Relaxed structures from a DFT study of an O vacancy holding one H in amorphous In-Ga-Zn oxide (In:Ga:Zn = 1:1:2)

They can include metastable forms and reference structures, such as a clean host or a free molecule. Learned potentials proposed many of the starting structures, and made any amorphous part.

A periodic cell (Ga18HIn18O89Zn36, charge -1), relaxed in HSE06:
162
Lattice="12.6079 0 0 0 12.6079 0 0 0 12.6079" pbc="T T T"
O 9.836 0.126 0.059
O 1.794 6.077 0.091
Zn 7.726 3.631 0.192
O 5.233 9.667 0.235
O 11.07 9.664 0.166
O 11.776 6.906 0.338
O 8.245 9.231 0.341
O 1.582 10.061 0.434
In 9.943 7.891 0.7
O 7.283 11.849 0.653
O 2.517 3.144 0.816
Zn 11.674 0.414 0.85
In 2.583 1.004 0.979
O 7.64 5.47 1.017
Ga 6.118 6.457 1.076
Ga 12.552 9.925 1.239
Ga 8.436 0.575 1.301
Zn 3.087 6.791 1.276
Zn 3.544 10.166 1.267
Ga 0.422 6.161 1.382
Ga 10.778 3.824 1.47
O 12.568 4.387 1.458
Zn 6.77 9.954 1.48
O 7.992 2.306 1.566
O 4.556 5.643 1.681
O 4.47 1.488 1.816
O 11.321 2.088 1.819
In 4.53 3.58 1.874
O 12.092 11.508 2.034
O 3.33 8.42 2.346
O 6.191 7.797 2.377
O 12.532 8.735 2.615
In 0.992 3.099 2.711
O 9.909 4.808 2.685
O 9.666 8.029 2.674
O 4.526 11.148 2.708
O 9.341 0.128 2.841
O 1.476 1.088 2.786
O 1.586 6.384 2.792
Zn 8.006 4.859 2.853
Ga 4.85 0.283 3.141
O 6.18 3.835 3.32
Zn 7.279 2.202 3.443
Zn 1.639 8.317 3.421
O 7.28 10.143 3.4
O 2.928 3.55 3.527
Ga 4.655 7.738 3.483
O 6.553 0.473 3.729
In 10.49 1.695 3.728
In 7.858 8.174 3.698
Ga 11.06 8.331 3.832
Ga 12.099 11.29 3.848
Zn 8.118 11.824 3.974
O 12.023 3.369 4.144
Zn 2.582 5.36 4.134
Zn 10.856 5.058 4.31
O 7.545 6.166 4.307
Zn 5.532 10.548 4.331
O 8.857 2.742 4.418
Ga 1.719 0.414 4.526
O 4.265 6.263 4.511
O 11.74 6.776 4.47
O 1.248 11.248 4.497
O 11.734 0.293 4.631
O 3.645 0.575 4.614
O 11.152 9.96 4.697
O 5.004 8.811 4.899
In 5.888 5.026 5.063
Zn 3.463 2.546 5.206
O 9.178 8.205 5.317
O 1.729 8.424 5.324
O 1.389 5.002 5.746
O 1.525 1.855 5.79
O 8.904 11.743 5.776
In 0.53 6.888 5.987
O 5.638 11.523 6.009
In 12.554 3.24 6.11
O 4.526 3.904 6.142
O 10.091 4.874 6.104
Zn 9.684 9.938 6.076
Zn 1.695 10.192 6.136
In 8.614 6.405 6.191
Zn 10.675 12.573 6.251
O 10.731 1.922 6.514
In 8.767 3.121 6.462
Ga 4.145 12.416 6.46
O 7.213 4.845 6.75
Zn 7.281 12.468 6.688
In 4.461 8.306 6.846
O 7.22 1.767 6.871
Zn 3.075 4.955 6.933
O 2.427 11.91 6.966
O 4.061 1.537 7.082
O 6.545 7.785 7.19
Zn 5.634 2.691 7.415
O 3.096 6.774 7.539
O 11.894 7.03 7.583
O 11.133 11.416 7.763
In 2.168 1.531 7.917
O 9.296 9.483 7.957
O 12.131 3.737 8.056
O 1.274 9.639 8.053
Zn 10.547 5.066 8.166
Zn 7.29 9.329 8.153
O 2.414 3.704 8.289
O 9.06 6.535 8.267
O 7.524 11.29 8.36
H 4.63 12.217 8.438
O 9.333 3.392 8.511
Zn 10.371 7.975 8.478
In 10.919 1.877 8.603
Zn 0.587 7.991 8.727
In 0.425 11.428 8.723
O 0.352 0.934 8.752
In 6.975 6.418 8.763
Ga 9.439 11.254 8.795
In 3.494 9.922 8.96
Zn 0.865 4.578 9.148
O 9.541 0.431 9.271
Zn 6.005 11.89 9.32
O 5.716 2.971 9.376
O 5.131 5.774 9.381
Zn 7.723 3.335 9.523
Zn 3.811 3.286 9.647
In 3.205 6.517 9.663
O 1.108 6.407 9.787
O 6.798 8.337 9.925
O 11.666 8.413 9.958
O 2.336 11.389 9.997
O 2.705 1.685 10.064
O 11.008 5.262 10.172
O 5.147 10.432 10.314
Zn 3.708 0.114 10.492
O 7.441 5.122 10.451
O 3.558 8.352 10.461
O 9.487 10.398 10.55
Zn 0.747 1.605 10.704
O 11.28 2.05 10.705
O 12.489 11.127 10.744
O 5.575 0.371 10.936
O 3.482 4.737 10.955
Zn 12.033 6.765 11.011
Zn 8.265 8.72 11.024
Ga 11.226 9.859 10.959
Zn 9.456 1.155 11.057
O 0.701 3.709 11.072
Ga 5.549 5.17 11.115
Zn 9.189 5.525 11.15
Zn 6.041 2.138 11.236
O 7.998 2.397 11.245
Ga 11.427 3.791 11.173
Ga 5.271 8.702 11.152
O 9.526 7.347 11.396
Ga 1.554 11.376 11.729
O 5.539 6.888 11.989
Ga 2.099 4.365 12.114
Zn 5.517 11.54 12.219
O 0.846 0.495 12.373
O 5.658 3.724 12.361
O 10.1 4.12 12.411
Zn 9.01 10.965 12.48
O 3.34 12.009 12.507

A periodic cell (Ga18In18O90Zn36), relaxed in r2SCAN:
162
Lattice="12.6079 0 0 0 12.6079 0 0 0 12.6079" pbc="T T T"
Zn 5.558 11.891 0.021
O 9.898 0.159 0.111
O 3.489 12.034 0.054
Zn 7.754 3.559 0.226
O 1.955 6.068 0.155
O 11.105 9.704 0.174
O 8.309 9.279 0.307
O 11.865 6.995 0.425
O 1.588 10.085 0.402
Zn 3.556 6.936 0.642
O 7.35 11.96 0.744
In 9.976 7.948 0.807
O 2.568 3.113 0.865
Zn 11.701 0.427 0.956
O 7.766 5.381 1.005
Ga 6.27 6.365 1.023
In 2.605 0.96 1.132
Zn 3.566 10.179 1.223
Ga 12.579 9.923 1.272
Ga 8.556 0.632 1.396
O 0.038 4.396 1.358
Ga 0.558 6.184 1.392
Zn 6.774 9.8 1.388
Ga 10.845 3.854 1.5
O 8.092 2.355 1.664
O 11.435 2.125 1.914
In 4.546 3.595 1.933
O 4.488 1.467 2.001
O 4.686 5.777 1.956
O 6.345 7.835 2.133
O 3.41 8.31 2.135
O 12.164 11.515 2.098
In 0.989 3.11 2.709
O 10.008 4.883 2.705
O 12.592 8.807 2.714
O 4.527 11.136 2.705
O 9.643 8.069 2.771
O 9.475 0.176 2.93
O 1.534 1.102 2.948
Zn 8.103 4.787 2.924
O 1.445 6.319 2.968
Ga 4.735 7.402 3.187
Ga 4.866 0.236 3.325
Zn 1.758 8.223 3.326
O 7.339 10.167 3.269
O 6.187 3.783 3.373
Zn 7.314 2.176 3.527
O 2.951 3.596 3.539
O 6.618 0.449 3.773
In 7.742 8.177 3.774
In 10.593 1.738 3.861
Ga 11.076 8.357 3.876
Ga 12.178 11.222 3.91
Zn 8.182 11.772 3.913
O 12.089 3.401 4.225
Zn 2.55 5.374 4.2
Zn 5.585 10.41 4.23
O 7.511 6.104 4.307
O 8.899 2.852 4.413
Zn 10.904 5.072 4.368
O 5.388 8.528 4.532
O 11.679 6.821 4.607
O 1.333 11.152 4.577
O 11.955 0.291 4.706
Ga 1.607 0.378 4.707
O 4.269 6.225 4.709
O 3.65 0.478 4.844
O 11.156 9.966 4.782
Zn 3.426 2.486 5.069
In 5.89 4.867 5.161
O 1.942 8.237 5.267
O 9.056 8.251 5.396
O 8.954 11.781 5.725
O 1.65 1.885 5.915
O 1.425 4.979 5.855
O 5.73 11.425 5.867
In 0.552 6.885 6.038
Zn 1.812 10.021 6.11
Zn 9.626 9.965 6.119
In 0.044 3.252 6.205
O 4.521 3.577 6.243
O 10.105 4.875 6.157
In 8.638 6.392 6.181
Zn 10.706 12.572 6.243
In 4.383 7.948 6.297
O 10.755 1.928 6.495
In 8.787 3.133 6.492
Ga 4.083 11.938 6.504
Zn 7.264 12.48 6.503
O 7.219 1.775 6.752
O 7.177 4.924 6.838
O 3.71 9.931 6.838
Zn 3.123 4.839 6.978
O 2.192 12.046 7.139
O 6.282 7.921 7.298
Zn 5.585 2.365 7.509
O 3.153 6.719 7.499
O 11.819 7.048 7.599
O 11.064 11.394 7.745
O 4.512 0.628 7.861
In 2.321 1.384 8.034
O 9.12 9.548 7.991
O 12.123 3.777 8.124
Zn 7.002 9.523 8.146
O 1.195 9.574 8.088
Zn 10.554 5.133 8.213
O 2.476 3.572 8.311
O 9.008 6.587 8.287
O 7.435 11.463 8.301
Zn 10.281 8.074 8.408
O 9.322 3.412 8.541
In 10.933 1.904 8.629
In 0.37 11.496 8.61
In 6.92 6.48 8.743
O 0.349 0.999 8.803
Zn 0.495 7.921 8.814
Ga 9.33 11.309 8.79
In 3.172 9.943 8.896
Zn 0.925 4.531 9.184
Zn 5.905 12.232 9.15
O 9.54 0.465 9.303
O 5.734 2.903 9.42
O 5.121 5.721 9.386
Zn 7.721 3.384 9.558
In 3.239 6.521 9.639
O 5.072 10.495 9.567
Zn 3.832 3.23 9.723
O 1.173 6.369 9.749
O 6.791 8.403 10.008
O 11.56 8.441 9.959
O 2.298 11.453 10.088
O 2.717 1.669 10.201
O 10.943 5.273 10.212
O 3.59 8.432 10.349
O 7.381 5.154 10.511
O 9.429 10.446 10.563
Zn 3.666 0.093 10.721
Zn 0.731 1.607 10.748
O 12.416 11.195 10.671
O 11.28 2.064 10.756
O 5.567 0.312 10.949
Ga 5.272 9.107 10.863
O 3.483 4.693 10.979
Zn 8.337 8.708 11.018
Ga 11.176 9.924 10.953
Zn 9.482 1.169 11.096
O 0.718 3.712 11.089
Ga 5.49 5.104 11.134
Zn 11.679 6.843 11.105
Ga 11.443 3.816 11.198
Zn 6.035 2.101 11.278
O 7.984 2.383 11.271
Zn 9.093 5.473 11.321
O 9.558 7.296 11.508
Ga 1.389 11.389 11.718
O 5.266 6.742 12.118
Ga 2.101 4.33 12.163
O 0.871 0.487 12.445
O 5.639 3.683 12.454
O 10.111 4.095 12.454
Zn 8.985 11.04 12.481
O 5.284 9.858 12.586

A periodic cell (Ga18HIn18O89Zn36, charge +1), relaxed in r2SCAN:
162
Lattice="12.6079 0 0 0 12.6079 0 0 0 12.6079" pbc="T T T"
O 3.539 12.056 0.011
O 9.912 0.2 0.066
O 1.753 6.087 0.069
O 11.229 9.819 0.101
O 8.326 9.434 0.247
Zn 7.499 3.444 0.294
O 1.742 10.105 0.36
O 11.738 7.097 0.462
O 7.27 12.025 0.568
O 2.498 3.174 0.829
In 9.988 8.218 0.827
Zn 11.756 0.43 0.87
O 7.611 5.372 0.948
In 2.622 1.007 1.05
Ga 6.135 6.434 1.033
Zn 3.039 6.852 1.193
Ga 0.106 10.048 1.192
Ga 8.525 0.584 1.333
Zn 3.611 10.262 1.279
Ga 0.373 6.189 1.369
Zn 6.816 9.995 1.369
Ga 10.693 3.79 1.508
O 12.471 4.441 1.461
O 8.173 2.335 1.647
O 11.379 2.093 1.852
In 4.433 3.634 1.896
O 4.572 5.802 1.879
O 4.454 1.528 1.983
O 12.251 11.607 2.047
O 6.311 7.856 2.166
O 3.412 8.443 2.278
In 0.899 3.106 2.666
O 9.817 4.761 2.743
O 1.58 6.482 2.734
O 9.425 0.06 2.834
O 9.51 8.118 2.762
O 12.576 9.114 2.784
O 4.469 11.191 2.795
O 1.516 1.14 2.872
Zn 7.951 4.952 2.89
O 6.17 3.829 3.243
Ga 4.749 7.533 3.248
O 7.258 10.245 3.246
Ga 4.796 0.307 3.322
Zn 7.295 2.217 3.439
Zn 1.664 8.399 3.357
O 2.85 3.692 3.49
O 6.532 0.532 3.847
In 10.558 1.594 3.787
Ga 12.212 10.969 3.804
In 7.663 8.278 3.889
Zn 8.099 11.847 3.923
Zn 2.465 5.482 4.143
Ga 10.78 8.241 4.086
O 11.966 3.338 4.166
Zn 10.801 5.038 4.349
O 7.358 6.173 4.329
O 11.767 6.737 4.348
Zn 5.529 10.492 4.307
O 8.843 2.528 4.527
O 11.955 0.16 4.615
Ga 1.41 0.373 4.598
O 4.24 6.276 4.643
O 5.444 8.591 4.611
O 1.35 11.113 4.551
O 3.533 0.594 4.79
O 11.041 9.936 4.817
Zn 3.246 2.55 5.01
In 5.788 4.822 5.065
O 9.263 7.991 5.344
O 1.893 8.238 5.26
O 1.343 5.001 5.748
O 8.932 11.92 5.702
O 1.48 1.899 5.843
H 7.515 9.804 5.807
Zn 9.365 9.964 5.944
O 5.527 11.563 5.93
In 0.478 6.909 5.953
In 12.473 3.292 6.149
O 10.055 4.805 6.142
Zn 1.933 10.021 6.088
O 4.412 3.604 6.176
In 8.456 6.238 6.224
Zn 10.74 12.507 6.167
In 4.509 7.85 6.349
O 10.737 1.853 6.534
In 8.738 2.974 6.535
Ga 3.952 12.27 6.46
Zn 7.186 12.386 6.501
O 7.162 4.523 6.622
Zn 2.995 4.861 6.909
O 3.801 9.752 6.951
O 2.159 12.024 7.111
O 6.5 7.696 7.209
O 7.182 1.566 7.367
Zn 5.526 2.587 7.525
O 3.199 6.697 7.46
Zn 7.234 9.527 7.479
O 11.833 6.993 7.551
O 4.215 0.986 7.787
In 2.113 1.584 7.926
O 9.29 9.52 7.886
O 11.06 11.672 7.895
O 1.158 9.553 8.049
O 12.08 3.701 8.101
Zn 10.492 5.047 8.216
O 2.353 3.7 8.309
O 8.991 6.519 8.276
Zn 10.326 7.997 8.285
O 7.484 11.333 8.291
In 0.445 11.507 8.531
In 10.889 1.791 8.634
O 9.303 3.366 8.564
Ga 9.377 11.241 8.75
Zn 0.455 7.903 8.811
O 0.331 0.986 8.857
In 3.116 9.789 8.855
In 7.022 6.708 9.016
Zn 7.225 0.498 9.14
Zn 0.727 4.664 9.185
O 9.233 0.475 9.377
O 5.195 5.839 9.375
O 5.65 3.097 9.493
Zn 7.743 3.519 9.619
In 3.279 6.52 9.581
Zn 3.691 3.295 9.692
O 1.262 6.429 9.697
Zn 4.027 0.282 9.766
O 11.526 8.419 9.939
O 2.762 11.429 10.006
O 2.733 1.674 10.142
O 11.206 5.298 10.096
O 6.78 8.549 10.095
O 3.801 8.464 10.262
O 9.617 10.47 10.504
O 5.785 0.271 10.557
O 7.385 5.198 10.608
O 0.205 11.067 10.59
O 11.214 2.077 10.728
Zn 0.782 1.622 10.754
Zn 8.441 8.842 10.939
Ga 11.4 9.978 10.887
O 3.491 4.766 10.97
O 0.69 3.669 11.088
Ga 5.475 5.046 11.06
Zn 11.44 6.869 11.146
Zn 9.447 1.309 11.162
Zn 5.889 2.08 11.219
Ga 11.397 3.844 11.155
O 7.857 2.385 11.261
Ga 5.353 8.549 11.284
O 9.466 7.314 11.581
Ga 1.833 11.46 11.664
Zn 8.808 5.57 11.886
O 5.389 6.799 12.011
Ga 2.062 4.377 12.099
Zn 9.015 11.141 12.322
Zn 5.511 11.871 12.265
O 0.95 0.47 12.373
O 5.534 3.645 12.435
O 10.084 4.146 12.424
O 5.301 9.851 12.601

A periodic cell (Ga18HIn18O89Zn36, charge +1), relaxed in HSE06:
162
Lattice="12.6079 0 0 0 12.6079 0 0 0 12.6079" pbc="T T T"
O 3.546 12.079 0.033
O 9.91 0.221 0.061
O 1.754 6.074 0.076
O 11.27 9.814 0.092
Zn 7.472 3.436 0.296
O 8.37 9.456 0.268
O 1.762 10.124 0.358
O 11.735 7.084 0.473
O 7.274 12.02 0.554
O 2.509 3.171 0.815
In 10.023 8.241 0.84
Zn 11.756 0.436 0.879
O 7.59 5.363 0.954
Ga 6.11 6.416 1.044
In 2.615 1.02 1.05
Zn 3.036 6.837 1.211
Ga 0.135 10.071 1.189
Ga 8.517 0.584 1.321
Zn 3.626 10.266 1.289
Ga 0.376 6.177 1.364
Zn 6.845 10.03 1.361
Ga 10.699 3.795 1.506
O 12.474 4.434 1.486
O 8.133 2.318 1.642
O 11.364 2.098 1.857
In 4.421 3.622 1.9
O 4.555 5.764 1.865
O 4.43 1.532 2.005
O 12.251 11.613 2.051
O 6.292 7.825 2.182
O 3.411 8.432 2.289
In 0.888 3.106 2.685
O 9.801 4.723 2.749
O 1.566 6.482 2.734
O 9.41 0.062 2.819
O 9.495 8.095 2.753
O 12.601 9.145 2.773
O 4.465 11.183 2.82
O 1.504 1.149 2.866
Zn 7.94 4.954 2.889
O 6.159 3.814 3.246
Ga 4.787 0.3 3.325
Ga 4.743 7.546 3.267
O 7.258 10.227 3.251
Zn 7.292 2.202 3.446
Zn 1.656 8.391 3.362
O 2.825 3.692 3.481
O 6.52 0.517 3.848
In 10.546 1.583 3.77
Ga 12.21 10.947 3.801
In 7.647 8.262 3.873
Zn 8.098 11.842 3.917
Zn 2.47 5.486 4.138
Ga 10.724 8.218 4.109
O 11.961 3.323 4.18
O 7.347 6.166 4.335
O 11.725 6.727 4.345
Zn 5.536 10.489 4.332
Zn 10.777 5.013 4.354
O 8.845 2.491 4.54
O 11.931 0.158 4.602
Ga 1.376 0.375 4.585
O 4.248 6.275 4.63
O 5.452 8.583 4.63
O 1.323 11.125 4.594
O 3.519 0.598 4.781
O 11.022 9.915 4.793
Zn 3.231 2.547 4.998
In 5.778 4.813 5.047
O 9.215 7.989 5.343
O 1.836 8.223 5.265
O 1.333 5.002 5.738
O 8.927 11.917 5.696
O 1.469 1.878 5.848
H 7.487 9.829 5.812
In 0.441 6.887 5.926
Zn 9.372 9.971 5.951
O 5.502 11.572 5.951
In 12.48 3.269 6.149
O 4.407 3.603 6.147
O 10.01 4.817 6.139
Zn 1.94 9.992 6.102
In 8.415 6.236 6.237
Zn 10.727 12.521 6.169
In 4.556 7.837 6.374
In 8.733 2.977 6.53
Ga 3.943 12.314 6.451
Zn 7.183 12.372 6.51
O 10.739 1.858 6.552
O 7.144 4.503 6.596
Zn 2.988 4.85 6.896
O 3.796 9.698 6.963
O 6.527 7.68 7.229
O 2.189 12.019 7.161
O 7.189 1.563 7.364
O 3.27 6.663 7.45
Zn 5.54 2.603 7.508
O 11.839 7.016 7.534
Zn 7.257 9.523 7.485
O 4.207 1.024 7.772
In 2.106 1.58 7.932
O 9.298 9.518 7.887
O 11.067 11.641 7.873
O 12.077 3.716 8.08
O 1.167 9.571 8.069
Zn 10.479 5.043 8.21
O 2.343 3.686 8.291
O 8.979 6.517 8.276
Zn 10.325 7.99 8.286
O 7.509 11.335 8.303
In 0.434 11.512 8.52
In 10.889 1.82 8.634
O 9.293 3.369 8.554
Ga 9.395 11.239 8.75
O 0.321 0.984 8.845
Zn 0.453 7.909 8.805
In 3.118 9.809 8.855
Zn 7.251 0.5 9.133
In 7.035 6.724 9.05
Zn 0.731 4.672 9.177
O 9.264 0.477 9.373
O 5.218 5.857 9.395
O 5.645 3.114 9.477
Zn 7.745 3.543 9.626
In 3.305 6.531 9.56
Zn 4.039 0.298 9.74
Zn 3.683 3.304 9.676
O 1.3 6.437 9.652
O 11.531 8.42 9.943
O 2.83 11.416 10.042
O 2.731 1.675 10.122
O 11.23 5.307 10.087
O 6.798 8.544 10.13
O 3.825 8.468 10.233
O 5.792 0.282 10.546
O 9.648 10.474 10.503
O 7.39 5.209 10.626
O 0.237 11.065 10.574
Zn 0.784 1.627 10.748
O 11.219 2.104 10.712
Ga 11.431 9.981 10.882
O 3.492 4.773 10.953
Zn 8.457 8.854 10.971
O 0.696 3.677 11.088
Ga 5.473 5.053 11.068
Zn 9.46 1.328 11.152
Zn 5.899 2.097 11.187
Ga 11.41 3.862 11.15
Zn 11.424 6.877 11.152
O 7.864 2.396 11.254
Ga 5.349 8.547 11.288
O 9.47 7.321 11.617
Ga 1.863 11.473 11.665
Zn 8.801 5.582 11.92
O 5.384 6.803 12.022
Ga 2.077 4.377 12.091
Zn 5.508 11.867 12.236
Zn 9.039 11.157 12.308
O 0.96 0.474 12.367
O 5.524 3.644 12.422
O 10.108 4.165 12.424
O 5.312 9.853 12.599

A periodic cell (Ga18HIn18O89Zn36, charge +1), relaxed in r2SCAN:
162
Lattice="12.6079 0 0 0 12.6079 0 0 0 12.6079" pbc="T T T"
Zn 5.52 11.899 0.019
O 3.506 12.151 0.022
O 9.905 0.11 0.109
Zn 7.224 3.011 0.068
O 5.72 4.138 0.071
O 1.745 6.174 0.056
O 5.154 9.87 0.114
O 10.967 9.683 0.179
O 8.156 9.299 0.265
O 11.578 6.968 0.427
O 1.526 10.155 0.441
O 7.311 11.975 0.747
O 2.543 3.285 0.825
In 9.695 7.902 0.79
Zn 11.733 0.449 0.929
In 2.627 1.125 1.023
O 7.915 5.981 0.991
Ga 6.201 6.585 0.996
Zn 3.002 6.907 1.237
Ga 12.464 9.935 1.234
Ga 0.332 6.226 1.331
Zn 3.483 10.293 1.261
Ga 8.582 0.582 1.398
Ga 10.71 3.808 1.418
O 12.5 4.44 1.369
Zn 6.744 9.963 1.46
O 8.107 2.334 1.558
O 11.326 2.117 1.842
O 4.523 1.647 1.877
In 4.502 3.788 1.884
O 4.617 6 1.888
O 12.11 11.527 2.082
O 6.282 8.015 2.179
O 3.327 8.526 2.335
In 0.989 3.229 2.634
O 9.9 4.833 2.648
O 12.495 8.782 2.642
Zn 8.023 5.028 2.738
O 1.544 6.439 2.739
O 4.53 11.282 2.685
O 1.497 1.219 2.82
O 9.54 8.197 2.764
O 9.437 0.169 2.959
Ga 4.869 0.412 3.194
O 6.265 3.957 3.199
Ga 4.745 7.653 3.235
O 7.298 10.335 3.349
Zn 7.34 2.295 3.426
Zn 1.623 8.38 3.395
O 2.931 3.764 3.481
O 6.556 0.614 3.841
In 10.6 1.733 3.816
In 7.701 8.34 3.843
Ga 10.997 8.384 3.84
Ga 12.21 11.231 3.888
Zn 8.116 11.935 4.049
O 12.071 3.417 4.138
Zn 2.507 5.533 4.178
Zn 5.518 10.569 4.235
Zn 10.863 5.048 4.259
O 7.522 6.219 4.291
O 8.903 2.777 4.425
O 11.634 6.808 4.493
O 1.384 11.24 4.507
Ga 1.533 0.49 4.562
O 3.614 0.711 4.649
O 4.284 6.36 4.61
O 5.511 8.66 4.63
O 11.972 0.313 4.668
O 11.211 9.977 4.775
Zn 3.359 2.66 5.039
In 5.926 4.965 5.019
O 1.743 8.359 5.288
O 9.126 8.303 5.39
O 1.599 1.945 5.838
O 1.384 5.063 5.768
O 8.926 11.802 5.832
In 0.446 6.946 6.002
O 5.51 11.489 5.996
In 12.594 3.319 6.12
O 4.529 3.801 6.092
O 10.172 4.835 6.1
In 8.758 6.393 6.078
Zn 9.749 10.01 6.124
Zn 1.898 10.142 6.126
Zn 10.734 12.579 6.244
In 4.597 7.749 6.328
Ga 4.044 12.523 6.349
O 10.772 1.918 6.472
In 8.818 3.071 6.477
H 4.588 10.26 6.546
O 7.239 4.829 6.729
O 3.829 9.641 6.746
Zn 7.223 12.456 6.722
O 7.249 1.749 6.915
Zn 3.038 4.858 6.951
O 2.379 12.014 7.079
O 6.518 7.702 7.251
Zn 5.637 2.66 7.36
O 3.249 6.695 7.448
O 4.252 1.294 7.519
O 11.871 7.072 7.636
O 11.118 11.39 7.741
In 2.221 1.536 7.999
Zn 7.312 9.264 7.991
O 9.26 9.5 7.985
O 12.17 3.729 8.065
O 1.372 9.643 8.144
Zn 10.603 5.109 8.184
O 9.069 6.529 8.197
O 7.427 11.27 8.312
O 2.456 3.682 8.35
Zn 10.352 8.007 8.446
O 9.387 3.426 8.517
In 7.043 6.076 8.545
In 10.981 1.893 8.6
In 0.403 11.458 8.698
O 0.368 0.97 8.81
Zn 0.584 8.008 8.842
Ga 9.364 11.285 8.78
In 3.4 10.149 8.909
O 9.522 0.465 9.229
Zn 0.83 4.662 9.176
O 5.792 2.986 9.349
O 5.207 5.808 9.363
Zn 5.817 10.992 9.357
In 3.312 6.605 9.574
Zn 3.861 3.279 9.716
Zn 7.913 3.405 9.663
O 1.297 6.44 9.664
O 11.597 8.468 9.972
Zn 6.38 1.361 10.139
O 11.244 5.302 10.06
O 6.585 9.108 10.063
O 2.228 11.516 10.121
O 2.77 1.723 10.208
O 3.647 8.513 10.328
O 7.41 5.088 10.522
O 9.421 10.465 10.542
Zn 3.676 0.119 10.643
Zn 0.77 1.674 10.745
O 11.275 2.093 10.725
O 12.352 11.239 10.739
O 5.593 12.413 10.714
Zn 8.232 8.784 10.935
O 3.569 4.786 10.982
Ga 11.149 9.922 10.972
Zn 9.585 1.063 11.067
O 7.889 2.085 11.127
O 0.726 3.719 11.076
Ga 11.424 3.867 11.138
Ga 5.534 5.188 11.114
Zn 11.415 6.874 11.101
Ga 5.215 8.695 11.279
O 9.39 7.305 11.376
Ga 1.351 11.447 11.748
Zn 8.756 5.524 11.837
O 5.538 6.955 11.934
Ga 2.094 4.465 12.068
O 10.054 4.125 12.349
O 0.866 0.565 12.436
Zn 8.993 10.995 12.492

A periodic cell (Ga18HIn18O89Zn36, charge +1), relaxed in HSE06:
162
Lattice="12.6079 0 0 0 12.6079 0 0 0 12.6079" pbc="T T T"
O 5.654 4.083 0.044
O 3.508 12.176 0.025
O 9.897 0.135 0.1
Zn 7.202 3.022 0.08
O 1.763 6.154 0.065
O 5.167 9.87 0.109
O 11.03 9.699 0.166
O 8.203 9.324 0.283
O 11.612 6.97 0.427
O 1.552 10.18 0.444
O 7.311 11.981 0.73
O 2.543 3.274 0.821
In 9.792 7.992 0.784
Zn 11.728 0.454 0.931
In 2.621 1.13 1.029
O 7.828 5.846 0.994
Ga 6.179 6.562 1.01
Ga 12.505 9.96 1.242
Ga 0.354 6.213 1.327
Zn 3.009 6.896 1.253
Zn 3.503 10.291 1.27
Ga 8.577 0.59 1.389
Ga 10.724 3.817 1.422
O 12.511 4.439 1.406
Zn 6.761 9.954 1.454
O 8.072 2.323 1.564
O 11.319 2.122 1.846
O 4.499 1.641 1.901
In 4.494 3.77 1.888
O 4.611 5.976 1.903
O 12.118 11.537 2.087
O 6.284 7.995 2.178
O 3.34 8.517 2.347
O 12.502 8.8 2.638
In 0.984 3.22 2.655
O 9.891 4.795 2.664
O 1.546 6.45 2.741
O 4.531 11.273 2.7
O 1.496 1.221 2.824
Zn 8.014 4.992 2.755
O 9.552 8.156 2.756
O 9.432 0.175 2.941
Ga 4.86 0.4 3.201
O 6.234 3.923 3.229
Ga 4.753 7.647 3.245
O 7.312 10.307 3.343
Zn 7.33 2.271 3.442
Zn 1.627 8.38 3.402
O 2.912 3.763 3.475
O 6.548 0.584 3.837
In 10.591 1.734 3.803
In 7.71 8.313 3.819
Ga 11.01 8.381 3.823
Ga 12.188 11.242 3.892
Zn 8.125 11.921 4.028
O 12.07 3.407 4.154
Zn 2.514 5.534 4.175
Zn 5.539 10.558 4.242
Zn 10.854 5.041 4.269
O 7.504 6.203 4.292
O 8.901 2.743 4.439
O 11.628 6.805 4.481
O 1.352 11.248 4.521
Ga 1.535 0.486 4.564
O 3.605 0.702 4.65
O 4.29 6.366 4.619
O 5.529 8.647 4.631
O 11.94 0.319 4.663
O 11.179 9.977 4.748
Zn 3.354 2.653 5.028
In 5.912 4.96 5.02
O 1.697 8.362 5.295
O 9.088 8.284 5.385
O 1.593 1.938 5.834
O 1.38 5.069 5.764
O 8.919 11.795 5.822
In 0.426 6.931 5.983
O 5.498 11.489 5.999
In 12.601 3.301 6.122
O 4.522 3.795 6.079
O 10.127 4.846 6.096
In 8.718 6.389 6.086
Zn 9.712 9.995 6.096
Zn 1.886 10.137 6.138
Zn 10.722 12.58 6.248
In 4.626 7.759 6.334
Ga 4.035 12.518 6.35
O 10.771 1.919 6.491
In 8.822 3.063 6.479
H 4.567 10.26 6.538
O 7.212 4.846 6.734
O 3.823 9.633 6.731
Zn 7.223 12.454 6.72
O 7.25 1.753 6.898
Zn 3.039 4.862 6.945
O 2.369 12.025 7.07
O 6.518 7.71 7.278
Zn 5.636 2.654 7.352
O 3.307 6.686 7.446
O 4.243 1.292 7.509
O 11.882 7.103 7.616
O 11.133 11.412 7.756
In 2.226 1.537 7.996
O 12.164 3.739 8.046
Zn 7.33 9.265 8.021
O 9.275 9.512 7.974
Zn 10.578 5.098 8.182
O 9.051 6.534 8.196
O 1.379 9.665 8.164
O 2.449 3.676 8.333
O 7.441 11.277 8.321
Zn 10.354 8.007 8.426
O 9.378 3.421 8.511
In 7.031 6.077 8.548
In 10.984 1.898 8.597
In 0.416 11.476 8.699
O 0.376 0.98 8.803
Zn 0.577 8.021 8.84
Ga 9.381 11.293 8.774
In 3.405 10.149 8.915
O 9.536 0.47 9.231
Zn 0.831 4.667 9.167
O 5.792 2.988 9.335
O 5.216 5.819 9.385
Zn 5.82 11.005 9.354
O 1.321 6.448 9.627
In 3.325 6.611 9.562
Zn 3.858 3.287 9.702
Zn 7.91 3.428 9.671
O 11.257 5.309 10.047
O 11.586 8.468 9.973
Zn 6.392 1.377 10.144
O 6.603 9.101 10.086
O 2.24 11.521 10.123
O 2.771 1.73 10.19
O 3.659 8.505 10.324
O 7.409 5.103 10.534
O 9.439 10.467 10.539
Zn 3.675 0.131 10.642
Zn 0.778 1.685 10.739
O 11.279 2.115 10.705
O 12.377 11.235 10.729
O 5.592 12.434 10.706
O 3.561 4.791 10.962
Zn 8.245 8.786 10.966
Ga 11.169 9.934 10.96
Zn 9.589 1.099 11.059
O 7.889 2.108 11.132
O 0.728 3.729 11.079
Ga 11.432 3.881 11.127
Ga 5.529 5.189 11.125
Zn 11.412 6.875 11.1
Ga 5.219 8.687 11.277
O 9.398 7.309 11.433
Ga 1.369 11.46 11.745
Zn 8.748 5.535 11.876
O 5.524 6.951 11.953
Ga 2.109 4.454 12.062
O 0.872 0.57 12.433
O 10.089 4.147 12.353
Zn 8.96 11.041 12.444
Zn 5.518 11.895 12.606
